Relaxed structures: Fm-3m LaMg3(110) on I-42d AgInTe2(110)

3 cells of LaMg3(110) on 2 of AgInTe2(110), with [1-1-2] along [1-10]; the film is strained by +0.4% and −1.9% in the plane and +0.4% along its normal. The learned potential PET-MAD placed the film on the substrate, for up to three pairs of terminations. DFT then relaxed up to 6 Å on each side of the interface, with the rest of the substrate held and the rest of the film rigid, and the same atoms of each slab alone.

The interface (20 Ag, 20 In, 15 La, 45 Mg and 40 Te atoms), relaxed in r2SCAN+rVV10:
140
Lattice="5.3875 7.4418 0 -10.2796 7.4418 0 0 0 48" pbc="T T F"
Te -1.247 6.55 6.931
Te -3.693 13.991 6.931
Te -6.416 10.289 7.432
Te 1.418 10.289 7.432
In -1.621 4.16 8.129
In -4.067 11.602 8.129
Ag -6.917 7.601 8.182
Ag 0.917 7.601 8.182
Ag -2.165 7.15 9.452
Ag -4.611 14.591 9.452
Te 0.016 2.611 9.76
In 2.587 3.719 9.754
Te -4.969 6.512 9.763
Te 2.864 6.512 9.763
Te -2.43 10.053 9.76
In 0.141 11.161 9.754
Te -3.843 2.807 12.025
Ag -1.223 3.721 12.005
Te -1.173 6.496 11.986
In -6.363 7.442 12.005
In 1.471 7.442 12.005
Te -6.289 10.248 12.025
Ag -3.669 11.163 12.005
Te -3.619 13.938 11.986
In 0 0 14.302
Te 0.073 2.807 14.283
Ag -5.14 3.721 14.302
Ag 2.694 3.721 14.302
Te -5.089 6.496 14.322
Te 2.744 6.496 14.322
In -2.446 7.442 14.302
Te -2.373 10.248 14.283
In -1.223 3.721 16.599
Te -8.983 6.527 16.619
Te -1.15 6.528 16.619
Ag -6.363 7.442 16.599
Ag 1.471 7.442 16.599
Te -6.312 10.217 16.579
Te 1.521 10.217 16.579
In -3.669 11.163 16.599
Ag 0 0 18.896
Te 0.05 2.775 18.915
In -5.14 3.721 18.896
In 2.694 3.721 18.896
Te -5.066 6.527 18.876
Te 2.767 6.527 18.876
Ag -2.446 7.442 18.896
Te -2.396 10.217 18.915
Te -3.843 2.807 21.212
Ag -1.223 3.721 21.193
Te -1.173 6.496 21.173
In -6.363 7.442 21.193
In 1.471 7.442 21.193
Te -6.289 10.248 21.212
Ag -3.669 11.163 21.193
Te -3.619 13.938 21.173
In 0 0 23.489
Te 0.073 2.807 23.47
Ag -5.14 3.721 23.489
Ag 2.694 3.721 23.489
Te -5.089 6.496 23.509
Te 2.744 6.496 23.509
In -2.446 7.442 23.489
Te -2.373 10.248 23.47
Te 1.418 9.911 25.635
In -1.421 3.582 25.699
Te -6.257 10.207 25.677
Ag -6.45 7.46 25.837
In -3.607 11.192 25.788
Te -1.414 6.383 25.867
Ag 1.281 7.082 25.877
Te -9.078 6.593 25.963
Te -2.751 9.377 27.898
Te 0.181 3.308 28.025
Te -5.233 6.059 27.996
Te 3.161 6.607 27.968
In 0.404 10.481 28.196
Ag -8.085 8.591 28.313
In -6.4 11.255 28.278
Ag -0.122 6.467 28.463
Mg -2.852 6.072 29.498
Mg -3.185 11.451 29.761
La -5.213 8.66 30.03
La -0.764 1.094 30.119
Mg 1.796 6.748 30.464
Mg -8.179 6.96 30.54
Mg 2.1 2.915 30.582
La -0.904 8.757 30.566
Mg -3.386 2.994 30.662
Mg -0.492 4.792 30.658
Mg -5.791 4.979 30.682
Mg -5.807 12.445 30.808
Mg -0.702 2.937 33.019
La -3.196 5.088 33.04
Mg -5.899 6.961 33.01
Mg -5.774 10.312 33.006
La -3.116 12.307 32.989
Mg 4.618 6.925 33.086
Mg 2.046 8.623 33.131
La 1.97 4.913 33.178
Mg -0.542 6.852 33.192
Mg -8.446 8.634 33.212
Mg -3.161 8.683 33.206
Mg -0.389 10.556 33.215
La -0.741 1.228 35.787
Mg -3.331 3.103 35.787
Mg 1.892 3.103 35.787
Mg -5.88 4.95 35.786
Mg -0.657 4.95 35.786
Mg -8.428 6.796 35.786
Mg -3.206 6.796 35.786
Mg 2.017 6.796 35.786
La -5.798 8.669 35.787
La -0.576 8.669 35.787
Mg -3.165 10.545 35.787
Mg -5.714 12.392 35.786
Mg -0.679 3.053 38.369
Mg -5.865 6.847 38.371
Mg -0.643 6.847 38.371
Mg 4.58 6.847 38.371
Mg -8.414 8.671 38.442
Mg -3.192 8.671 38.442
Mg 2.03 8.671 38.442
Mg -5.736 10.495 38.369
Mg -0.514 10.495 38.369
La -3.272 4.948 38.453
La 1.951 4.948 38.453
La -3.106 12.39 38.453
Mg -5.885 4.945 40.808
Mg -0.663 4.945 40.808
Mg -5.72 12.387 40.808
La -0.745 1.23 41.002
La -5.802 8.672 41.002
La -0.58 8.672 41.002
Mg -3.329 3.195 41.148
Mg 1.894 3.195 41.148
Mg -8.439 6.708 41.146
Mg -3.216 6.708 41.146
Mg 2.006 6.708 41.146
Mg -3.164 10.637 41.148

The strained slab of Fm-3m LaMg3(110) alone (15 La and 45 Mg atoms), relaxed in r2SCAN+rVV10:
60
Lattice="5.3875 7.4418 0 -10.2796 7.4418 0 0 0 24" pbc="T T F"
Mg -3.336 3.22 6.539
Mg 1.887 3.225 6.535
Mg -8.443 6.716 6.535
Mg -3.223 6.717 6.536
Mg 2.002 6.721 6.538
Mg -3.172 10.664 6.538
La -0.747 1.25 6.66
La -5.808 8.691 6.66
La -0.586 8.691 6.659
Mg -5.889 4.97 6.92
Mg -0.667 4.971 6.921
Mg -5.724 12.413 6.921
La -3.276 4.971 9.323
La 1.945 4.971 9.323
Mg -8.416 8.691 9.303
Mg -3.194 8.691 9.303
Mg 2.028 8.692 9.304
La -3.112 12.413 9.323
Mg -0.691 3.067 9.374
Mg -5.862 6.874 9.373
Mg -0.64 6.875 9.373
Mg 4.582 6.874 9.373
Mg -5.748 10.509 9.373
Mg -0.525 10.51 9.373
La -0.748 1.25 12.007
Mg -3.337 3.125 12.007
Mg 1.885 3.125 12.007
Mg -5.886 4.972 12.007
Mg -0.664 4.972 12.007
Mg -8.435 6.818 12.007
Mg -3.212 6.818 12.007
Mg 2.01 6.818 12.007
La -5.805 8.691 12.007
La -0.583 8.691 12.007
Mg -3.172 10.567 12.007
Mg -5.721 12.414 12.007
Mg -0.686 3.075 14.59
Mg -5.872 6.869 14.592
Mg -0.65 6.869 14.592
Mg 4.573 6.869 14.592
Mg -5.743 10.517 14.59
Mg -0.521 10.517 14.59
La -3.278 4.97 14.673
La 1.944 4.97 14.673
Mg -8.421 8.693 14.662
Mg -3.199 8.693 14.662
Mg 2.023 8.693 14.662
La -3.113 12.412 14.673
Mg -5.892 4.967 17.029
Mg -0.67 4.967 17.029
Mg -5.727 12.409 17.029
La -0.752 1.252 17.223
La -5.809 8.694 17.223
La -0.587 8.694 17.223
Mg -3.336 3.217 17.369
Mg 1.887 3.217 17.369
Mg -8.445 6.731 17.367
Mg -3.223 6.731 17.367
Mg 1.999 6.731 17.367
Mg -3.17 10.659 17.369
